Relaxed surfaces of ScS (Fm-3m)

Miller indices refer to the conventional cell with roughly a = 5.2 Å. A slab's termination, or an adsorbate's site, needn't be the most stable one. Unless it was free, the lattice is the bulk crystal's, which may come from another functional.

A (100) slab (6 S and 6 Sc atoms), relaxed in r2SCAN:
12
Lattice="3.6831 0 0 0 3.6831 0 0 0 27.9217" pbc="T T F"
S 0 0 7.289
Sc 1.842 1.842 7.647
Sc 0 0 10.014
S 1.842 1.842 10.089
Sc 1.842 1.842 12.607
S 0 0 12.674
S 1.842 1.842 15.248
Sc 0 0 15.315
S 0 0 17.832
Sc 1.842 1.842 17.908
Sc 0 0 20.274
S 1.842 1.842 20.633
